Relaxed structures from a DFT study of an adlayer of NH3 on Mo/N-terminated β-Mo2N(001)

They can include metastable forms and reference structures, such as a clean host or a free molecule. Learned potentials proposed many of the starting structures, and made any amorphous part.

A slab (H18Mo72N42), relaxed in rev-vdW-DF2 with the first 72 atoms held:
132
Lattice="12.0037 0 0 -3.0009 9.0027 0 0 0 27.5" pbc="T T F"
Mo 1.511 1.5 6
Mo 7.512 1.5 6
Mo -1.49 4.501 6
Mo 4.511 4.501 6
Mo 1.51 7.502 6
Mo 7.512 7.502 6
N 0.01 0 6.094
N 6.012 0 6.094
N 3.011 3.001 6.094
N 9.013 3.001 6.094
N 0.01 6.002 6.094
N 6.012 6.002 6.094
Mo 4.511 1.5 6.189
Mo 10.513 1.5 6.189
Mo 1.511 4.501 6.189
Mo 7.512 4.501 6.189
Mo -1.49 7.502 6.189
Mo 4.511 7.502 6.189
Mo 3.011 0 7.997
Mo 9.013 0 7.997
Mo 0.01 3.001 7.997
Mo 6.012 3.001 7.997
Mo 3.011 6.002 7.997
Mo 9.013 6.002 7.997
N 1.511 1.5 8.091
N 7.512 1.5 8.091
N -1.49 4.501 8.091
N 4.511 4.501 8.091
N 1.51 7.502 8.091
N 7.512 7.502 8.091
Mo 0.01 0 8.185
Mo 6.012 0 8.185
Mo 3.011 3.001 8.185
Mo 9.013 3.001 8.185
Mo 0.01 6.002 8.185
Mo 6.012 6.002 8.185
Mo 4.511 1.5 9.993
Mo 10.513 1.5 9.993
Mo 1.511 4.501 9.993
Mo 7.512 4.501 9.993
Mo -1.49 7.502 9.993
Mo 4.511 7.502 9.993
N 3.011 0 10.088
N 9.013 0 10.088
N 0.01 3.001 10.088
N 6.012 3.001 10.088
N 3.011 6.002 10.088
N 9.013 6.002 10.088
Mo 1.511 1.5 10.182
Mo 7.512 1.5 10.182
Mo -1.49 4.501 10.182
Mo 4.511 4.501 10.182
Mo 1.51 7.502 10.182
Mo 7.512 7.502 10.182
Mo 0.01 0 11.99
Mo 6.012 0 11.99
Mo 3.011 3.001 11.99
Mo 9.013 3.001 11.99
Mo 0.01 6.002 11.99
Mo 6.012 6.002 11.99
N 4.511 1.5 12.084
N 10.513 1.5 12.084
N 1.511 4.501 12.084
N 7.512 4.501 12.084
N -1.49 7.502 12.084
N 4.511 7.502 12.084
Mo 3.011 0 12.178
Mo 9.013 0 12.178
Mo 0.01 3.001 12.178
Mo 6.012 3.001 12.178
Mo 3.011 6.002 12.178
Mo 9.013 6.002 12.178
N 9.01 3.004 14.02
N 0.004 6.007 14.022
N 6.019 5.997 14.022
N -2.988 8.999 14.02
N 6.009 0.003 14.052
N 3.014 2.998 14.052
Mo -1.497 4.503 14.123
Mo 7.518 7.501 14.125
Mo 1.497 1.483 14.151
Mo 7.525 1.518 14.151
Mo 4.527 4.509 14.156
Mo 1.494 7.496 14.157
Mo 4.512 1.5 14.265
Mo 10.514 1.5 14.283
Mo 1.5 4.51 14.264
Mo 7.52 4.509 14.295
Mo -1.498 7.493 14.295
Mo 4.522 7.492 14.265
Mo 3.027 0.023 15.999
Mo 0.027 3.012 15.963
Mo 5.995 2.978 15.999
Mo 3.011 6.002 15.966
Mo 9.013 6.001 15.975
Mo 5.995 8.992 15.963
Mo -0.005 0.016 16.099
Mo 9.028 2.984 16.099
Mo 2.962 3.051 16.056
Mo 0.036 5.997 16.1
Mo 5.986 6.006 16.1
Mo 3.06 8.952 16.056
N -1.485 4.504 16.241
N 7.507 7.5 16.242
N 1.504 1.516 16.274
N 7.518 1.485 16.274
N 4.491 4.5 16.284
N 1.53 7.505 16.285
N 3.106 0.109 18.265
N 5.917 2.895 18.266
N 11.831 0.066 18.375
N 9.195 2.942 18.374
N 0.229 5.743 18.363
N 5.777 6.27 18.361
H 0.507 4.758 18.498
H 5.505 7.258 18.485
H 10.824 0.111 18.586
H 2.826 1.053 18.566
H 6.19 1.949 18.569
H 10.202 2.901 18.587
H 4.942 3.057 18.556
H 1.081 8.958 18.553
H 6.516 3.585 18.736
H 5.002 5.706 18.736
H 0.992 6.316 18.748
H -0.49 8.419 18.737
H 0.266 0.908 18.774
H 8.758 2.1 18.777
H 8.819 3.783 18.833
H 9.204 8.228 18.839
H -0.633 5.91 18.899
H 6.628 6.094 18.913

A slab (H18Mo72N42), relaxed in rev-vdW-DF2 with the first 72 atoms held:
132
Lattice="12.0037 0 0 -3.0009 9.0027 0 0 0 27.5" pbc="T T F"
Mo 1.511 1.5 6
Mo 7.512 1.5 6
Mo -1.49 4.501 6
Mo 4.511 4.501 6
Mo 1.51 7.502 6
Mo 7.512 7.502 6
N 0.01 0 6.094
N 6.012 0 6.094
N 3.011 3.001 6.094
N 9.013 3.001 6.094
N 0.01 6.002 6.094
N 6.012 6.002 6.094
Mo 4.511 1.5 6.189
Mo 10.513 1.5 6.189
Mo 1.511 4.501 6.189
Mo 7.512 4.501 6.189
Mo -1.49 7.502 6.189
Mo 4.511 7.502 6.189
Mo 3.011 0 7.997
Mo 9.013 0 7.997
Mo 0.01 3.001 7.997
Mo 6.012 3.001 7.997
Mo 3.011 6.002 7.997
Mo 9.013 6.002 7.997
N 1.511 1.5 8.091
N 7.512 1.5 8.091
N -1.49 4.501 8.091
N 4.511 4.501 8.091
N 1.51 7.502 8.091
N 7.512 7.502 8.091
Mo 0.01 0 8.185
Mo 6.012 0 8.185
Mo 3.011 3.001 8.185
Mo 9.013 3.001 8.185
Mo 0.01 6.002 8.185
Mo 6.012 6.002 8.185
Mo 4.511 1.5 9.993
Mo 10.513 1.5 9.993
Mo 1.511 4.501 9.993
Mo 7.512 4.501 9.993
Mo -1.49 7.502 9.993
Mo 4.511 7.502 9.993
N 3.011 0 10.088
N 9.013 0 10.088
N 0.01 3.001 10.088
N 6.012 3.001 10.088
N 3.011 6.002 10.088
N 9.013 6.002 10.088
Mo 1.511 1.5 10.182
Mo 7.512 1.5 10.182
Mo -1.49 4.501 10.182
Mo 4.511 4.501 10.182
Mo 1.51 7.502 10.182
Mo 7.512 7.502 10.182
Mo 0.01 0 11.99
Mo 6.012 0 11.99
Mo 3.011 3.001 11.99
Mo 9.013 3.001 11.99
Mo 0.01 6.002 11.99
Mo 6.012 6.002 11.99
N 4.511 1.5 12.084
N 10.513 1.5 12.084
N 1.511 4.501 12.084
N 7.512 4.501 12.084
N -1.49 7.502 12.084
N 4.511 7.502 12.084
Mo 3.011 0 12.178
Mo 9.013 0 12.178
Mo 0.01 3.001 12.178
Mo 6.012 3.001 12.178
Mo 3.011 6.002 12.178
Mo 9.013 6.002 12.178
N 0.009 0.001 14.023
N 3.013 3 14.024
N 9.011 3.002 14.024
N 0.011 6.001 14.023
N 6.011 6.003 14.026
N 3.012 9.002 14.026
Mo 1.51 1.5 14.135
Mo 7.514 1.501 14.148
Mo -1.49 4.502 14.135
Mo 4.51 4.501 14.148
Mo 1.509 7.5 14.144
Mo 7.513 7.505 14.144
Mo 4.511 1.5 14.285
Mo 10.513 1.501 14.283
Mo 1.511 4.501 14.283
Mo 7.512 4.502 14.285
Mo -1.49 7.502 14.286
Mo 4.511 7.502 14.283
Mo 3.012 0.005 15.964
Mo 0.01 3.001 15.961
Mo 6.012 3.001 15.963
Mo 3.012 6.008 15.963
Mo 9.011 5.997 15.964
Mo 6.01 8.997 15.963
Mo 0.008 0 16.102
Mo 6.013 0.001 16.105
Mo 3.011 3.008 16.103
Mo 9.013 2.994 16.103
Mo 0.012 6.002 16.102
Mo 6.011 6.001 16.105
N 1.51 1.503 16.252
N 7.512 1.498 16.267
N -1.49 4.499 16.252
N 4.511 4.503 16.267
N 1.509 7.505 16.263
N 7.513 7.499 16.263
N 5.939 0.08 18.384
N 2.932 3.036 18.384
N 9.092 2.967 18.384
N 6.085 5.922 18.384
N -0.061 6.068 18.382
N -2.921 8.936 18.382
H 1.011 0.236 18.703
H 6.14 1.04 18.697
H 1.949 2.973 18.686
H 10.075 3.024 18.686
H 5.881 4.963 18.698
H -0.992 5.767 18.702
H 7.036 6.158 18.701
H 0.078 7.038 18.698
H 8.946 7.965 18.698
H 1.987 8.845 18.701
H 11.375 0.527 18.829
H 8.699 2.09 18.752
H 3.449 2.252 18.802
H 8.58 3.755 18.801
H 3.319 3.916 18.75
H 0.647 5.473 18.829
H 5.421 6.562 18.839
H 3.604 8.445 18.839

A slab (H18Mo72N42), relaxed in rev-vdW-DF2 with the first 72 atoms held:
132
Lattice="12.0037 0 0 -3.0009 9.0027 0 0 0 27.5" pbc="T T F"
Mo 1.511 1.5 6
Mo 7.512 1.5 6
Mo -1.49 4.501 6
Mo 4.511 4.501 6
Mo 1.51 7.502 6
Mo 7.512 7.502 6
N 0.01 0 6.094
N 6.012 0 6.094
N 3.011 3.001 6.094
N 9.013 3.001 6.094
N 0.01 6.002 6.094
N 6.012 6.002 6.094
Mo 4.511 1.5 6.189
Mo 10.513 1.5 6.189
Mo 1.511 4.501 6.189
Mo 7.512 4.501 6.189
Mo -1.49 7.502 6.189
Mo 4.511 7.502 6.189
Mo 3.011 0 7.997
Mo 9.013 0 7.997
Mo 0.01 3.001 7.997
Mo 6.012 3.001 7.997
Mo 3.011 6.002 7.997
Mo 9.013 6.002 7.997
N 1.511 1.5 8.091
N 7.512 1.5 8.091
N -1.49 4.501 8.091
N 4.511 4.501 8.091
N 1.51 7.502 8.091
N 7.512 7.502 8.091
Mo 0.01 0 8.185
Mo 6.012 0 8.185
Mo 3.011 3.001 8.185
Mo 9.013 3.001 8.185
Mo 0.01 6.002 8.185
Mo 6.012 6.002 8.185
Mo 4.511 1.5 9.993
Mo 10.513 1.5 9.993
Mo 1.511 4.501 9.993
Mo 7.512 4.501 9.993
Mo -1.49 7.502 9.993
Mo 4.511 7.502 9.993
N 3.011 0 10.088
N 9.013 0 10.088
N 0.01 3.001 10.088
N 6.012 3.001 10.088
N 3.011 6.002 10.088
N 9.013 6.002 10.088
Mo 1.511 1.5 10.182
Mo 7.512 1.5 10.182
Mo -1.49 4.501 10.182
Mo 4.511 4.501 10.182
Mo 1.51 7.502 10.182
Mo 7.512 7.502 10.182
Mo 0.01 0 11.99
Mo 6.012 0 11.99
Mo 3.011 3.001 11.99
Mo 9.013 3.001 11.99
Mo 0.01 6.002 11.99
Mo 6.012 6.002 11.99
N 4.511 1.5 12.084
N 10.513 1.5 12.084
N 1.511 4.501 12.084
N 7.512 4.501 12.084
N -1.49 7.502 12.084
N 4.511 7.502 12.084
Mo 3.011 0 12.178
Mo 9.013 0 12.178
Mo 0.01 3.001 12.178
Mo 6.012 3.001 12.178
Mo 3.011 6.002 12.178
Mo 9.013 6.002 12.178
N 6.011 0.003 14.021
N 3.016 2.999 14.024
N 0.013 6.002 14.021
N 6.008 5.998 14.023
N -2.987 9 14.022
Mo 1.517 1.502 14.141
N 9.009 3.003 14.06
Mo -1.477 4.52 14.147
Mo 1.509 7.505 14.11
Mo 7.513 7.499 14.138
Mo 7.497 1.488 14.164
Mo 4.505 4.502 14.152
Mo 4.501 1.489 14.292
Mo 10.519 1.488 14.266
Mo 1.515 4.504 14.286
Mo 7.514 4.519 14.275
Mo -1.488 7.504 14.285
Mo 4.51 7.501 14.284
Mo 3.021 0.001 15.967
Mo 9.028 0.033 15.966
Mo -0.016 2.986 15.958
Mo 6.018 3.013 15.992
Mo 3.003 5.998 15.97
Mo 8.997 5.971 15.969
Mo 2.986 2.998 16.101
Mo 9.049 2.997 16.064
Mo -0.01 5.977 16.102
Mo 6.013 6.044 16.097
Mo -2.986 8.997 16.1
Mo 3.033 8.99 16.097
N 1.501 7.5 16.225
N 1.502 1.501 16.259
N 7.531 1.505 16.286
N -1.496 4.491 16.294
N 4.501 4.519 16.26
N 7.524 7.508 16.256
N 6.092 3.043 18.254
N 11.972 0.057 18.38
N 2.795 3.088 18.379
N -0.023 6.005 18.377
N 6.001 6.269 18.385
N 3.086 8.716 18.373
H 7.075 3.172 18.535
H 6.117 7.282 18.54
H 3.125 7.689 18.492
H 1.788 3.002 18.578
H 5.534 3.81 18.64
H 11.259 0.731 18.687
H 5.749 2.168 18.662
H 3.088 4.014 18.732
H -0.682 5.296 18.725
H -0.319 6.925 18.724
H 6.932 0.104 18.813
H 0.882 0.348 18.75
H 0.912 5.805 18.756
H 5.1 6.007 18.814
H 8.749 8.138 18.775
H 5.25 0.04 18.88
H 3.278 2.346 18.905
H 6.773 5.792 18.872

A slab (H24Mo72N44), relaxed in rev-vdW-DF2 with the first 72 atoms held:
140
Lattice="12.0037 0 0 -3.0009 9.0027 0 0 0 27.5" pbc="T T F"
Mo 1.511 1.5 6
Mo 7.512 1.5 6
Mo -1.49 4.501 6
Mo 4.511 4.501 6
Mo 1.51 7.502 6
Mo 7.512 7.502 6
N 0.01 0 6.094
N 6.012 0 6.094
N 3.011 3.001 6.094
N 9.013 3.001 6.094
N 0.01 6.002 6.094
N 6.012 6.002 6.094
Mo 4.511 1.5 6.189
Mo 10.513 1.5 6.189
Mo 1.511 4.501 6.189
Mo 7.512 4.501 6.189
Mo -1.49 7.502 6.189
Mo 4.511 7.502 6.189
Mo 3.011 0 7.997
Mo 9.013 0 7.997
Mo 0.01 3.001 7.997
Mo 6.012 3.001 7.997
Mo 3.011 6.002 7.997
Mo 9.013 6.002 7.997
N 1.511 1.5 8.091
N 7.512 1.5 8.091
N -1.49 4.501 8.091
N 4.511 4.501 8.091
N 1.51 7.502 8.091
N 7.512 7.502 8.091
Mo 0.01 0 8.185
Mo 6.012 0 8.185
Mo 3.011 3.001 8.185
Mo 9.013 3.001 8.185
Mo 0.01 6.002 8.185
Mo 6.012 6.002 8.185
Mo 4.511 1.5 9.993
Mo 10.513 1.5 9.993
Mo 1.511 4.501 9.993
Mo 7.512 4.501 9.993
Mo -1.49 7.502 9.993
Mo 4.511 7.502 9.993
N 3.011 0 10.088
N 9.013 0 10.088
N 0.01 3.001 10.088
N 6.012 3.001 10.088
N 3.011 6.002 10.088
N 9.013 6.002 10.088
Mo 1.511 1.5 10.182
Mo 7.512 1.5 10.182
Mo -1.49 4.501 10.182
Mo 4.511 4.501 10.182
Mo 1.51 7.502 10.182
Mo 7.512 7.502 10.182
Mo 0.01 0 11.99
Mo 6.012 0 11.99
Mo 3.011 3.001 11.99
Mo 9.013 3.001 11.99
Mo 0.01 6.002 11.99
Mo 6.012 6.002 11.99
N 4.511 1.5 12.084
N 10.513 1.5 12.084
N 1.511 4.501 12.084
N 7.512 4.501 12.084
N -1.49 7.502 12.084
N 4.511 7.502 12.084
Mo 3.011 0 12.178
Mo 9.013 0 12.178
Mo 0.01 3.001 12.178
Mo 6.012 3.001 12.178
Mo 3.011 6.002 12.178
Mo 9.013 6.002 12.178
N 6.008 0.004 14.022
N 3.014 2.997 14.022
N 9.007 3.002 14.022
N 0.012 6.006 14.022
N 6.01 5.997 14.022
N -2.986 9.001 14.022
Mo 1.513 1.501 14.144
Mo 7.509 1.5 14.143
Mo -1.498 4.511 14.129
Mo 4.509 4.501 14.143
Mo 1.513 7.503 14.143
Mo 7.52 7.493 14.128
Mo 4.511 1.5 14.28
Mo 10.513 1.5 14.275
Mo 1.514 4.501 14.282
Mo 7.523 4.514 14.284
Mo -1.502 7.489 14.284
Mo 4.507 7.502 14.282
Mo 9.009 0.012 15.956
Mo 0.013 2.988 15.956
Mo 6.018 3.008 15.979
Mo 3.01 6.001 15.97
Mo 9.013 6.002 15.976
Mo 0.003 8.995 15.979
Mo 2.997 3.016 16.092
Mo 9.046 3.003 16.093
Mo 0.011 5.966 16.095
Mo 6.01 6.037 16.094
Mo 3.023 8.987 16.092
Mo 8.979 9.002 16.093
N -1.489 4.499 16.247
N 7.511 7.504 16.246
N 1.495 1.505 16.256
N 7.527 1.495 16.255
N 4.508 4.516 16.254
N 1.514 7.487 16.254
N 6.152 3.147 18.229
N -0.132 8.854 18.228
N 11.706 0.1 18.378
N 9.318 2.902 18.377
N 2.754 3.262 18.37
H 6.896 3.835 18.397
N 0.086 5.708 18.381
N 5.936 6.296 18.381
H -0.877 8.167 18.395
N 3.266 8.74 18.37
H 10.676 0.129 18.48
H 10.348 2.873 18.48
H 0.064 4.679 18.497
H 5.957 7.325 18.496
H 1.752 3.066 18.558
H 2.89 4.274 18.553
H 3.131 7.727 18.551
H 4.268 8.936 18.559
H 2.602 0.73 18.685
H 6.42 2.269 18.685
H 5.291 3.497 18.661
H 0.727 8.503 18.662
H 0.063 0.98 18.781
H 8.957 2.022 18.781
H 0.975 6.032 18.794
H 5.047 5.971 18.794
H 8.986 3.7 18.94
H 6.726 5.923 18.929
H -0.703 6.082 18.93
H 9.037 8.305 18.941
H 5.71 0.256 19.07
H 3.31 2.742 19.071

A slab (H24Mo72N44), relaxed in rev-vdW-DF2 with the first 72 atoms held:
140
Lattice="12.0037 0 0 -3.0009 9.0027 0 0 0 27.5" pbc="T T F"
Mo 1.511 1.5 6
Mo 7.512 1.5 6
Mo -1.49 4.501 6
Mo 4.511 4.501 6
Mo 1.51 7.502 6
Mo 7.512 7.502 6
N 0.01 0 6.094
N 6.012 0 6.094
N 3.011 3.001 6.094
N 9.013 3.001 6.094
N 0.01 6.002 6.094
N 6.012 6.002 6.094
Mo 4.511 1.5 6.189
Mo 10.513 1.5 6.189
Mo 1.511 4.501 6.189
Mo 7.512 4.501 6.189
Mo -1.49 7.502 6.189
Mo 4.511 7.502 6.189
Mo 3.011 0 7.997
Mo 9.013 0 7.997
Mo 0.01 3.001 7.997
Mo 6.012 3.001 7.997
Mo 3.011 6.002 7.997
Mo 9.013 6.002 7.997
N 1.511 1.5 8.091
N 7.512 1.5 8.091
N -1.49 4.501 8.091
N 4.511 4.501 8.091
N 1.51 7.502 8.091
N 7.512 7.502 8.091
Mo 0.01 0 8.185
Mo 6.012 0 8.185
Mo 3.011 3.001 8.185
Mo 9.013 3.001 8.185
Mo 0.01 6.002 8.185
Mo 6.012 6.002 8.185
Mo 4.511 1.5 9.993
Mo 10.513 1.5 9.993
Mo 1.511 4.501 9.993
Mo 7.512 4.501 9.993
Mo -1.49 7.502 9.993
Mo 4.511 7.502 9.993
N 3.011 0 10.088
N 9.013 0 10.088
N 0.01 3.001 10.088
N 6.012 3.001 10.088
N 3.011 6.002 10.088
N 9.013 6.002 10.088
Mo 1.511 1.5 10.182
Mo 7.512 1.5 10.182
Mo -1.49 4.501 10.182
Mo 4.511 4.501 10.182
Mo 1.51 7.502 10.182
Mo 7.512 7.502 10.182
Mo 0.01 0 11.99
Mo 6.012 0 11.99
Mo 3.011 3.001 11.99
Mo 9.013 3.001 11.99
Mo 0.01 6.002 11.99
Mo 6.012 6.002 11.99
N 4.511 1.5 12.084
N 10.513 1.5 12.084
N 1.511 4.501 12.084
N 7.512 4.501 12.084
N -1.49 7.502 12.084
N 4.511 7.502 12.084
Mo 3.011 0 12.178
Mo 9.013 0 12.178
Mo 0.01 3.001 12.178
Mo 6.012 3.001 12.178
Mo 3.011 6.002 12.178
Mo 9.013 6.002 12.178
N 6.013 0.003 14.021
N 3.016 2.999 14.021
N 9.009 3.005 14.024
N 0.006 6.002 14.02
N 6.016 5.997 14.024
N -2.993 9 14.021
Mo 1.516 1.492 14.123
Mo 7.511 1.5 14.148
Mo -1.488 4.503 14.145
Mo 4.511 4.501 14.149
Mo 1.503 7.51 14.121
Mo 7.514 7.505 14.144
Mo 4.501 1.489 14.284
Mo 10.51 1.498 14.282
Mo 1.509 4.5 14.277
Mo 7.513 4.502 14.281
Mo -1.479 7.514 14.283
Mo 4.512 7.5 14.281
Mo 3.015 0.005 15.968
Mo 0.009 3.006 15.958
Mo 6.009 3 15.984
Mo 3.006 5.994 15.958
Mo 9.006 5.993 15.976
Mo 6.012 9 15.968
Mo 0.013 0.019 16.096
Mo 2.982 3.004 16.093
Mo 9.03 2.973 16.092
Mo 0.03 6.003 16.093
Mo 5.989 6.021 16.092
Mo 3.014 8.975 16.094
N 1.51 1.5 16.242
N 1.508 7.502 16.239
N 7.516 1.485 16.261
N -1.476 4.491 16.256
N 4.494 4.51 16.261
N 7.508 7.514 16.255
N 5.878 2.875 18.237
N 8.895 5.877 18.231
N 0.018 0.217 18.382
H 5.146 2.175 18.413
N 9.339 2.688 18.371
N 2.699 3.139 18.373
H 8.204 5.143 18.424
N 0.259 5.952 18.375
N 5.726 6.316 18.374
N 3.07 8.725 18.381
H 0.13 1.233 18.547
H 9.219 1.668 18.519
H 10.352 2.881 18.504
H 1.668 3.148 18.474
H 1.282 6.022 18.523
H 4.717 6.142 18.541
H 5.871 7.336 18.507
H 3.047 7.696 18.503
H 6.746 2.549 18.675
H 5.591 3.754 18.678
H 3.036 4.044 18.744
H 9.782 5.605 18.666
H 8.57 6.749 18.659
H 6.954 0.051 18.803
H -0.031 5.049 18.784
H 8.126 8.95 18.823
H 5.275 0.098 18.918
H -0.177 6.727 18.897
H -2.203 8.747 18.861
H 3.051 2.373 18.967
H 8.834 3.171 19.134
H 6.25 5.834 19.124

A slab (H24Mo72N44), relaxed in rev-vdW-DF2 with the first 72 atoms held:
140
Lattice="12.0037 0 0 -3.0009 9.0027 0 0 0 27.5" pbc="T T F"
Mo 1.511 1.5 6
Mo 7.512 1.5 6
Mo -1.49 4.501 6
Mo 4.511 4.501 6
Mo 1.51 7.502 6
Mo 7.512 7.502 6
N 0.01 0 6.094
N 6.012 0 6.094
N 3.011 3.001 6.094
N 9.013 3.001 6.094
N 0.01 6.002 6.094
N 6.012 6.002 6.094
Mo 4.511 1.5 6.189
Mo 10.513 1.5 6.189
Mo 1.511 4.501 6.189
Mo 7.512 4.501 6.189
Mo -1.49 7.502 6.189
Mo 4.511 7.502 6.189
Mo 3.011 0 7.997
Mo 9.013 0 7.997
Mo 0.01 3.001 7.997
Mo 6.012 3.001 7.997
Mo 3.011 6.002 7.997
Mo 9.013 6.002 7.997
N 1.511 1.5 8.091
N 7.512 1.5 8.091
N -1.49 4.501 8.091
N 4.511 4.501 8.091
N 1.51 7.502 8.091
N 7.512 7.502 8.091
Mo 0.01 0 8.185
Mo 6.012 0 8.185
Mo 3.011 3.001 8.185
Mo 9.013 3.001 8.185
Mo 0.01 6.002 8.185
Mo 6.012 6.002 8.185
Mo 4.511 1.5 9.993
Mo 10.513 1.5 9.993
Mo 1.511 4.501 9.993
Mo 7.512 4.501 9.993
Mo -1.49 7.502 9.993
Mo 4.511 7.502 9.993
N 3.011 0 10.088
N 9.013 0 10.088
N 0.01 3.001 10.088
N 6.012 3.001 10.088
N 3.011 6.002 10.088
N 9.013 6.002 10.088
Mo 1.511 1.5 10.182
Mo 7.512 1.5 10.182
Mo -1.49 4.501 10.182
Mo 4.511 4.501 10.182
Mo 1.51 7.502 10.182
Mo 7.512 7.502 10.182
Mo 0.01 0 11.99
Mo 6.012 0 11.99
Mo 3.011 3.001 11.99
Mo 9.013 3.001 11.99
Mo 0.01 6.002 11.99
Mo 6.012 6.002 11.99
N 4.511 1.5 12.084
N 10.513 1.5 12.084
N 1.511 4.501 12.084
N 7.512 4.501 12.084
N -1.49 7.502 12.084
N 4.511 7.502 12.084
Mo 3.011 0 12.178
Mo 9.013 0 12.178
Mo 0.01 3.001 12.178
Mo 6.012 3.001 12.178
Mo 3.011 6.002 12.178
Mo 9.013 6.002 12.178
N 6.014 0.002 14.021
N 3.014 2.999 14.019
N 9.009 3.005 14.024
N 0.005 6.003 14.021
N 6.016 5.996 14.024
N -2.993 8.999 14.022
Mo 1.518 1.493 14.12
Mo 7.51 1.497 14.144
Mo -1.491 4.503 14.149
Mo 4.508 4.498 14.145
Mo 1.504 7.509 14.122
Mo 7.514 7.502 14.15
Mo 4.499 1.487 14.283
Mo 10.511 1.501 14.28
Mo 1.512 4.501 14.277
Mo 7.511 4.5 14.281
Mo -1.481 7.512 14.284
Mo 4.514 7.504 14.282
Mo 9.011 0.001 15.969
Mo 0.014 3.006 15.958
Mo 6.019 3.01 15.977
Mo 3.012 5.997 15.959
Mo 9.014 5.999 15.985
Mo 0.004 8.997 15.967
Mo 0.004 0.024 16.094
Mo 2.991 2.999 16.093
Mo 9.035 2.98 16.092
Mo 0.038 5.997 16.093
Mo 5.993 6.029 16.092
Mo 3.008 8.984 16.096
N 1.511 1.499 16.237
N 1.51 7.502 16.241
N 7.516 1.488 16.256
N -1.474 4.491 16.261
N 4.496 4.511 16.256
N 7.507 7.515 16.263
N 6.132 3.132 18.231
N 9.146 6.128 18.238
N -0.051 0.275 18.382
N 9.298 2.687 18.375
N 2.763 3.046 18.376
H 6.825 3.867 18.413
N 0.322 5.865 18.374
N 5.685 6.312 18.372
H -2.121 6.825 18.408
N 3.004 8.79 18.381
H -0.028 1.304 18.502
H 9.146 1.668 18.511
H 10.308 2.854 18.54
H 1.741 2.975 18.525
H 1.353 5.85 18.474
H 4.673 6.113 18.505
H 5.801 7.332 18.518
H 2.889 7.775 18.552
H 6.461 2.265 18.667
H 5.247 3.408 18.669
H 9.429 5.25 18.686
H 8.281 6.464 18.677
H 6.901 0.056 18.819
H 3.053 3.948 18.787
H -0.021 4.965 18.751
H 8.068 8.95 18.804
H 5.227 0.264 18.859
H 3.201 2.27 18.895
H -2.257 8.903 18.921
H -0.023 6.637 18.964
H 8.778 3.175 19.124
H 6.194 5.832 19.133

A slab (H27Mo72N45), relaxed in rev-vdW-DF2 with the first 72 atoms held:
144
Lattice="12.0037 0 0 -3.0009 9.0027 0 0 0 27.5" pbc="T T F"
Mo 1.511 1.5 6
Mo 7.512 1.5 6
Mo -1.49 4.501 6
Mo 4.511 4.501 6
Mo 1.51 7.502 6
Mo 7.512 7.502 6
N 0.01 0 6.094
N 6.012 0 6.094
N 3.011 3.001 6.094
N 9.013 3.001 6.094
N 0.01 6.002 6.094
N 6.012 6.002 6.094
Mo 4.511 1.5 6.189
Mo 10.513 1.5 6.189
Mo 1.511 4.501 6.189
Mo 7.512 4.501 6.189
Mo -1.49 7.502 6.189
Mo 4.511 7.502 6.189
Mo 3.011 0 7.997
Mo 9.013 0 7.997
Mo 0.01 3.001 7.997
Mo 6.012 3.001 7.997
Mo 3.011 6.002 7.997
Mo 9.013 6.002 7.997
N 1.511 1.5 8.091
N 7.512 1.5 8.091
N -1.49 4.501 8.091
N 4.511 4.501 8.091
N 1.51 7.502 8.091
N 7.512 7.502 8.091
Mo 0.01 0 8.185
Mo 6.012 0 8.185
Mo 3.011 3.001 8.185
Mo 9.013 3.001 8.185
Mo 0.01 6.002 8.185
Mo 6.012 6.002 8.185
Mo 4.511 1.5 9.993
Mo 10.513 1.5 9.993
Mo 1.511 4.501 9.993
Mo 7.512 4.501 9.993
Mo -1.49 7.502 9.993
Mo 4.511 7.502 9.993
N 3.011 0 10.088
N 9.013 0 10.088
N 0.01 3.001 10.088
N 6.012 3.001 10.088
N 3.011 6.002 10.088
N 9.013 6.002 10.088
Mo 1.511 1.5 10.182
Mo 7.512 1.5 10.182
Mo -1.49 4.501 10.182
Mo 4.511 4.501 10.182
Mo 1.51 7.502 10.182
Mo 7.512 7.502 10.182
Mo 0.01 0 11.99
Mo 6.012 0 11.99
Mo 3.011 3.001 11.99
Mo 9.013 3.001 11.99
Mo 0.01 6.002 11.99
Mo 6.012 6.002 11.99
N 4.511 1.5 12.084
N 10.513 1.5 12.084
N 1.511 4.501 12.084
N 7.512 4.501 12.084
N -1.49 7.502 12.084
N 4.511 7.502 12.084
Mo 3.011 0 12.178
Mo 9.013 0 12.178
Mo 0.01 3.001 12.178
Mo 6.012 3.001 12.178
Mo 3.011 6.002 12.178
Mo 9.013 6.002 12.178
N 6.01 0.003 14.021
N 3.013 2.998 14.021
N 9.011 3.004 14.02
N 0.008 6.005 14.02
N 6.014 5.998 14.021
N -2.988 8.999 14.021
Mo 1.513 1.499 14.137
Mo 7.511 1.503 14.137
Mo -1.491 4.504 14.137
Mo 4.514 4.5 14.137
Mo 1.509 7.505 14.137
Mo 7.515 7.5 14.137
Mo 4.514 1.503 14.28
Mo 10.512 1.499 14.279
Mo 1.509 4.499 14.279
Mo 7.515 4.504 14.28
Mo -1.488 7.505 14.28
Mo 4.51 7.5 14.279
Mo 0.008 2.999 15.964
Mo 6.01 2.999 15.977
Mo 3.009 5.999 15.963
Mo 9.011 6 15.977
Mo 0.008 9.001 15.977
Mo 6.01 9 15.963
Mo 11.991 0.017 16.089
Mo 2.988 3.018 16.089
Mo 9.031 2.979 16.088
Mo 0.028 5.98 16.088
Mo 5.989 6.019 16.089
Mo 3.029 8.981 16.088
N 7.522 1.488 16.25
N -1.481 4.49 16.25
N 1.52 7.49 16.25
N 1.499 1.509 16.25
N 4.5 4.51 16.251
N 7.501 7.511 16.25
N 5.879 2.865 18.23
N 8.875 5.868 18.23
N -0.126 8.87 18.23
N 11.743 0.281 18.376
H 5.151 2.156 18.382
N 9.288 2.733 18.375
N 2.741 3.283 18.377
H 8.157 5.149 18.379
N 0.285 5.734 18.375
N 5.74 6.283 18.376
H -0.847 8.153 18.381
N 3.285 8.734 18.375
H 10.73 0.13 18.546
H -0.085 1.294 18.531
H 9.139 1.72 18.546
H 10.3 2.912 18.534
H 1.728 3.134 18.546
H 2.917 4.297 18.53
H 0.133 4.721 18.544
H 1.297 5.91 18.536
H 4.728 6.13 18.545
H 5.912 7.298 18.529
H 3.132 7.722 18.545
H 4.297 8.909 18.536
H 2.561 0.737 18.674
H 6.743 2.539 18.675
H 5.578 3.736 18.68
H 9.74 5.558 18.684
H 8.557 6.737 18.673
H 0.739 8.557 18.682
H 5.771 0.245 19.11
H 3.252 2.774 19.117
H 8.773 3.244 19.112
H 6.253 5.776 19.116
H -0.231 6.245 19.111
H -2.75 8.773 19.115
